Relaxed surfaces of Bi2W3Te2O16 (C2/c)

Miller indices refer to the conventional cell with roughly a = 21.8 Å, b = 5.6 Å, c = 13.1 Å, beta = 124.2°. A slab's termination, or an adsorbate's site, needn't be the most stable one. Unless it was free, the lattice is the bulk crystal's, which may come from another functional.

A (10-1) slab (8 Bi, 64 O, 8 Te and 12 W atoms), relaxed in r2SCAN:
92
Lattice="5.5698 0 0 0 17.7699 0 0 0 27.0095" pbc="T T F"
O 4.956 2.304 7.397
O 5.21 5.809 7.409
O 3.398 11.188 7.397
O 3.145 14.694 7.409
Te 4.677 7.478 7.939
Te 3.678 16.363 7.939
Bi 1.751 5.1 8.644
Bi 1.034 13.985 8.644
W 4.654 2.409 9.071
O 0.624 7.6 9.079
W 3.701 11.294 9.071
O 2.161 16.485 9.079
O 3.277 3.537 9.151
O 5.077 12.421 9.151
O 3.616 0.824 9.335
O 3.46 6.92 9.283
O 4.739 9.709 9.335
O 4.895 15.805 9.283
O 0.8 1.106 9.379
O 1.984 9.991 9.379
O 0.455 3.685 9.584
O 2.329 12.569 9.584
W 1.961 0.234 10.356
W 0.823 9.119 10.356
O 1.996 5.556 10.718
O 0.788 14.441 10.718
O 4.684 5.336 11.32
W 3.55 6.68 11.347
O 1.972 8.132 11.305
O 3.671 14.221 11.32
W 4.805 15.565 11.347
O 0.813 17.017 11.305
O 4.876 2.296 11.354
O 4.751 8.039 11.428
O 3.478 11.181 11.354
O 3.603 16.924 11.428
O 2.301 1.554 11.638
O 0.484 10.439 11.638
Bi 0.871 4.006 11.909
Bi 1.914 12.891 11.909
Te 3.913 1.745 12.861
Te 4.442 10.63 12.861
O 2.984 6.504 13.086
O 5.371 15.389 13.086
O 3.25 3.429 13.301
O 5.105 12.314 13.301
O 0.465 5.456 13.709
O 2.32 14.341 13.709
O 0.199 2.381 13.924
O 2.586 11.266 13.924
Te 1.128 7.14 14.149
Te 1.657 16.025 14.149
Bi 3.656 4.879 15.1
Bi 4.699 13.764 15.1
O 5.086 7.331 15.372
O 3.269 16.216 15.372
O 1.967 0.846 15.582
O 0.818 9.731 15.582
O 4.757 0.753 15.704
W 0.765 2.205 15.663
O 1.899 3.549 15.69
O 2.091 6.589 15.655
O 3.597 9.638 15.704
W 2.02 11.09 15.663
O 0.886 12.434 15.69
O 0.694 15.474 15.655
O 4.781 3.329 16.291
O 3.573 12.214 16.291
W 4.746 8.65 16.654
W 3.608 17.535 16.654
O 3.24 5.2 17.426
O 5.114 14.085 17.426
O 3.585 7.779 17.63
O 4.769 16.664 17.63
O 0.675 1.965 17.727
O 0.831 8.06 17.675
O 2.11 10.85 17.727
O 1.954 16.945 17.675
O 3.408 1.285 17.93
O 0.493 5.348 17.859
W 1.869 6.476 17.938
O 4.946 10.17 17.93
O 2.292 14.233 17.859
W 0.916 15.361 17.938
Bi 4.536 3.785 18.366
Bi 3.819 12.67 18.366
Te 1.892 1.407 19.07
Te 0.893 10.292 19.07
O 2.425 3.076 19.6
O 2.171 6.581 19.613
O 0.36 11.961 19.6
O 0.613 15.466 19.613

A (001) slab (4 Bi, 32 O, 4 Te and 6 W atoms), relaxed in r2SCAN:
46
Lattice="5.5698 0 0 -2.7849 10.7284 0 0 0 27.534" pbc="T T F"
O 1.649 9.187 7.361
O 0.391 0.508 8.315
O 3.17 0.596 8.623
W 1.735 10.133 8.769
Bi 1.514 1.554 9.733
O -2.08 9.084 9.707
O 0.78 8.897 9.943
Te 0.887 6.345 10.112
O 0.397 4.633 10.601
O 5.122 0.548 10.686
O -0.678 7.044 10.928
W -0.922 9.018 11.028
O 2.269 0.114 11.201
O 3.502 2.578 11.564
O 2.024 6.674 11.601
Bi 3.836 4.762 12.117
Te 4.275 1.04 12.263
O -2.061 8.849 12.409
O 0.686 8.819 12.571
O 0.387 1.978 12.731
W 1.883 7.699 13.321
O 2.025 4.078 13.379
O 3.448 6.493 13.669
O -0.663 4.235 13.865
W 0.902 3.029 14.213
O 0.76 6.651 14.155
O 2.398 8.75 14.803
O 2.099 1.909 14.963
O 4.846 1.88 15.125
Te -1.49 9.688 15.271
Bi -1.052 5.966 15.417
O 0.761 4.054 15.933
O -0.717 8.15 15.97
O 0.516 10.615 16.333
W 3.707 1.711 16.506
O 3.462 3.684 16.606
O -2.337 10.18 16.848
O 2.388 6.096 16.933
Te 1.898 4.384 17.422
O 2.005 1.832 17.591
O 4.865 1.644 17.827
Bi 1.271 9.174 17.801
W 1.05 0.595 18.765
O -0.385 10.132 18.911
O 2.394 10.221 19.219
O 1.136 1.542 20.173
